Relaxed surfaces of IrSbTe (P213)

Miller indices refer to the conventional cell with roughly a = 6.4 Å. A slab's termination, or an adsorbate's site, needn't be the most stable one. Unless it was free, the lattice is the bulk crystal's, which may come from another functional.

A (100) slab with C added as an adsorbate (1 C, 8 Ir, 8 Sb and 8 Te atoms), relaxed in RPBE with the first 16 atoms held:
25
Lattice="6.5224 0 0 0 6.5224 0 0 0 25.7644" pbc="T T F"
Te 0.85 4.212 5.928
Sb 2.298 1.012 5.956
Ir 0.051 0.022 6.918
Ir 3.18 3.268 6.946
Sb 5.67 2.466 7.522
Te 4.063 5.747 7.454
Te 2.425 2.355 9.208
Sb 0.842 5.602 9.19
Ir 6.501 3.214 9.982
Ir 3.245 6.453 9.998
Te 5.699 0.754 10.807
Sb 4.085 4.029 10.822
Sb 2.438 0.768 12.442
Te 0.823 4.015 12.457
Ir 3.278 3.192 13.266
Ir 0.022 6.476 13.282
Sb 5.659 2.337 14.055
Te 4.085 5.637 14.075
Te 2.397 2.523 15.795
Sb 0.693 5.694 15.774
Ir 6.372 3.251 16.363
Ir 3.117 0.038 16.811
Te 5.656 0.927 17.43
Sb 4.114 4.086 17.524
C 2.404 0.244 18.367

A (100) slab with C added as an adsorbate (1 C, 8 Ir, 8 Sb and 8 Te atoms), relaxed in RPBE with the first 16 atoms held:
25
Lattice="6.5224 0 0 0 6.5224 0 0 0 25.7644" pbc="T T F"
Te 0.85 4.212 5.928
Sb 2.298 1.012 5.956
Ir 0.051 0.022 6.918
Ir 3.18 3.268 6.946
Sb 5.67 2.466 7.522
Te 4.063 5.747 7.454
Te 2.425 2.355 9.208
Sb 0.842 5.602 9.19
Ir 6.501 3.214 9.982
Ir 3.245 6.453 9.998
Te 5.699 0.754 10.807
Sb 4.085 4.029 10.822
Sb 2.438 0.768 12.442
Te 0.823 4.015 12.457
Ir 3.278 3.192 13.266
Ir 0.022 6.476 13.282
Sb 5.681 2.34 14.054
Te 4.083 5.615 14.107
Sb 0.8 5.745 15.737
Te 2.472 2.427 15.765
Ir 3.263 0.003 16.448
Ir 6.451 3.236 16.44
C 5.1 3.953 17.344
Te 5.624 0.818 17.453
Sb 3.107 4.353 17.912

A (100) slab with C added as an adsorbate (1 C, 8 Ir, 8 Sb and 8 Te atoms), relaxed in RPBE with the first 16 atoms held:
25
Lattice="6.5224 0 0 0 6.5224 0 0 0 25.7644" pbc="T T F"
Te 0.85 4.212 5.928
Sb 2.298 1.012 5.956
Ir 0.051 0.022 6.918
Ir 3.18 3.268 6.946
Sb 5.67 2.466 7.522
Te 4.063 5.747 7.454
Te 2.425 2.355 9.208
Sb 0.842 5.602 9.19
Ir 6.501 3.214 9.982
Ir 3.245 6.453 9.998
Te 5.699 0.754 10.807
Sb 4.085 4.029 10.822
Sb 2.438 0.768 12.442
Te 0.823 4.015 12.457
Ir 3.278 3.192 13.266
Ir 0.022 6.476 13.282
Te 4.111 5.619 14.014
Sb 5.69 2.329 14.146
Sb 0.831 5.71 15.715
Te 2.452 2.527 15.808
Ir 3.62 0.17 16.336
Ir 0.005 3.212 16.453
C 5.569 6.23 16.887
Sb 4.407 4.438 17.591
Te 5.409 1.431 18.067

A (100) slab (8 Ir, 8 Sb and 8 Te atoms), relaxed in RPBE with the first 16 atoms held:
24
Lattice="6.5224 0 0 0 6.5224 0 0 0 25.7644" pbc="T T F"
Te 0.85 4.212 5.928
Sb 2.298 1.012 5.956
Ir 0.051 0.022 6.918
Ir 3.18 3.268 6.946
Sb 5.67 2.466 7.522
Te 4.063 5.747 7.454
Te 2.425 2.355 9.208
Sb 0.842 5.602 9.19
Ir 6.501 3.214 9.982
Ir 3.245 6.453 9.998
Te 5.699 0.754 10.807
Sb 4.085 4.029 10.822
Sb 2.438 0.768 12.442
Te 0.823 4.015 12.457
Ir 3.278 3.192 13.266
Ir 0.022 6.476 13.282
Sb 5.68 2.341 14.076
Te 4.095 5.618 14.059
Sb 0.851 5.728 15.744
Te 2.462 2.489 15.809
Ir 3.339 0.007 16.322
Ir 6.471 3.283 16.347
Te 5.672 0.949 17.338
Sb 4.219 4.272 17.314

A (100) slab with CH3 added as an adsorbate (1 C, 3 H, 8 Ir, 8 Sb and 8 Te atoms), relaxed in RPBE with the first 16 atoms held:
28
Lattice="6.5224 0 0 0 6.5224 0 0 0 25.7644" pbc="T T F"
Te 0.85 4.212 5.928
Sb 2.298 1.012 5.956
Ir 0.051 0.022 6.918
Ir 3.18 3.268 6.946
Sb 5.67 2.466 7.522
Te 4.063 5.747 7.454
Te 2.425 2.355 9.208
Sb 0.842 5.602 9.19
Ir 6.501 3.214 9.982
Ir 3.245 6.453 9.998
Te 5.699 0.754 10.807
Sb 4.085 4.029 10.822
Sb 2.438 0.768 12.442
Te 0.823 4.015 12.457
Ir 3.278 3.192 13.266
Ir 0.022 6.476 13.282
Te 4.1 5.632 14.035
Sb 5.681 2.335 14.06
Te 2.416 2.405 15.784
Sb 0.824 5.669 15.771
Ir 6.47 3.211 16.391
Ir 3.291 6.505 16.375
Sb 4.172 4.199 17.199
Te 5.647 0.875 17.379
C 3.713 3.843 19.323
H 2.669 4.124 19.505
H 3.884 2.79 19.57
H 4.384 4.485 19.909

A (100) slab with CH3 added as an adsorbate (1 C, 3 H, 8 Ir, 8 Sb and 8 Te atoms), relaxed in RPBE with the first 16 atoms held:
28
Lattice="6.5224 0 0 0 6.5224 0 0 0 25.7644" pbc="T T F"
Te 0.85 4.212 5.928
Sb 2.298 1.012 5.956
Ir 0.051 0.022 6.918
Ir 3.18 3.268 6.946
Sb 5.67 2.466 7.522
Te 4.063 5.747 7.454
Te 2.425 2.355 9.208
Sb 0.842 5.602 9.19
Ir 6.501 3.214 9.982
Ir 3.245 6.453 9.998
Te 5.699 0.754 10.807
Sb 4.085 4.029 10.822
Sb 2.438 0.768 12.442
Te 0.823 4.015 12.457
Ir 3.278 3.192 13.266
Ir 0.022 6.476 13.282
Sb 5.671 2.331 14.043
Te 4.08 5.669 14.091
Te 2.431 2.429 15.746
Sb 0.795 5.683 15.782
Ir 6.451 3.199 16.348
Ir 3.227 6.496 16.575
Sb 4.203 4.176 17.239
Te 5.644 0.879 17.379
C 2.524 0.413 18.565
H 2.073 1.412 18.639
H 1.769 6.204 18.881
H 3.352 0.37 19.287

A (100) slab with CH3 added as an adsorbate (1 C, 3 H, 8 Ir, 8 Sb and 8 Te atoms), relaxed in RPBE with the first 16 atoms held:
28
Lattice="6.5224 0 0 0 6.5224 0 0 0 25.7644" pbc="T T F"
Te 0.85 4.212 5.928
Sb 2.298 1.012 5.956
Ir 0.051 0.022 6.918
Ir 3.18 3.268 6.946
Sb 5.67 2.466 7.522
Te 4.063 5.747 7.454
Te 2.425 2.355 9.208
Sb 0.842 5.602 9.19
Ir 6.501 3.214 9.982
Ir 3.245 6.453 9.998
Te 5.699 0.754 10.807
Sb 4.085 4.029 10.822
Sb 2.438 0.768 12.442
Te 0.823 4.015 12.457
Ir 3.278 3.192 13.266
Ir 0.022 6.476 13.282
Sb 5.672 2.358 14.043
Te 4.093 5.618 14.061
Sb 0.891 5.62 15.717
Te 2.467 2.415 15.829
Ir 6.474 3.248 16.381
Ir 3.309 6.448 16.401
Te 5.649 0.892 17.195
Sb 4.189 4.169 17.377
C 6.056 0.658 19.343
H 0.597 0.873 19.499
H 5.805 6.155 19.631
H 5.421 1.386 19.861
